Monoclinic Ca2MnRe3O16 from first principles

Ca2MnRe3O16 was built from MgMn2O8 (P-3m1; itself a constructed crystal) by replacing Mg by Ca, then replacing 75% of the Mn by Re in an ordered pattern.

How was it computed?
Structure relaxed by r2SCAN+D3(BJ) in our DFT code. Also run on that structure: the hybrid HSE06+D3(BJ) (our DFT code).

Computing times, on virtual CPUs of a shared Intel Xeon server
Method | k-points | One run
r2SCAN+D3(BJ) (our DFT code) | 4×4×4 | 4.9 min on 2 CPUs
r2SCAN+D3(BJ) (VASP) | 4×4×4 | not given
r2SCAN+rVV10 (our DFT code) | 4×4×4 | 3.2 min on 1 CPU
HSE06+D3(BJ) (our DFT code) | 2×2×2 | 2.1 min on 1 CPU
DD-r2SCANH+SOC (our DFT code) | 2×2×2 | 5 min on 6 CPUs
One run is the wall time to compute the 22-atom cell from scratch, at fixed geometry with those k-points, plus any analysis of its bands, orbitals and charges, which differs between methods. One run of DD-r2SCANH+SOC (our DFT code) leaves out the run for its permittivity.

The properties listed below are for a state with no moment on Mn. Spin-orbit coupling is left out of the properties listed below, though the crystal holds Re. The formation energy's elemental references include antiferromagnetic fcc Mn.

Where are the atoms?
The crystal is monoclinic (Cm). Its primitive cell in POSCAR format:
Ca2MnRe3O16
1.0
6.2531 0 0
-3.1266 5.4046 5.0447
-3.1266 -5.3938 5.0333
O Ca Mn Re
16 2 1 3
Direct
0.3287 0.6623 0.9951
0.8411 0.1739 0.5082
0.6606 0.3262 0.995
0.1559 0.8241 0.4877
0.9115 0.5255 0.7179
0.3911 0.0285 0.2096
0.1122 0.4764 0.2919
0.6054 0.9654 0.7889
0.1221 0.3153 0.9288
0.6194 0.8 0.4389
0.8805 0.7021 0.0589
0.3808 0.1972 0.5644
0.3319 0.5255 0.7179
0.847 0.0285 0.2096
0.6561 0.4764 0.2919
0.1488 0.9654 0.7889
0.0028 0.0073 0.9982
0.5045 0.5003 0.5087
0.1723 0.5059 0.8387
0.672 0.0051 0.3388
0.8301 0.4985 0.1617
0.3253 0.9901 0.6605

What does the calculation predict?
Method | Band gap (eV) | Formation energy (eV/atom) | Volume per atom (Å³)
r2SCAN+D3(BJ) | 2.50 | −2.037 | 15.47
HSE06+D3(BJ) | 3.56 | n/a | n/a

In r2SCAN+D3(BJ) the gap is nearly direct in this ordered cell; the valence edge is mainly O p; the conduction edge is mainly O p and Mn d. The hybrid DD-r2SCANH+SOC in our DFT code disagrees on the band gap, giving 5.26 eV.

What is known of its stability?
At 0 K, rVV10 in our DFT code finds no imaginary vibration at the zone centre.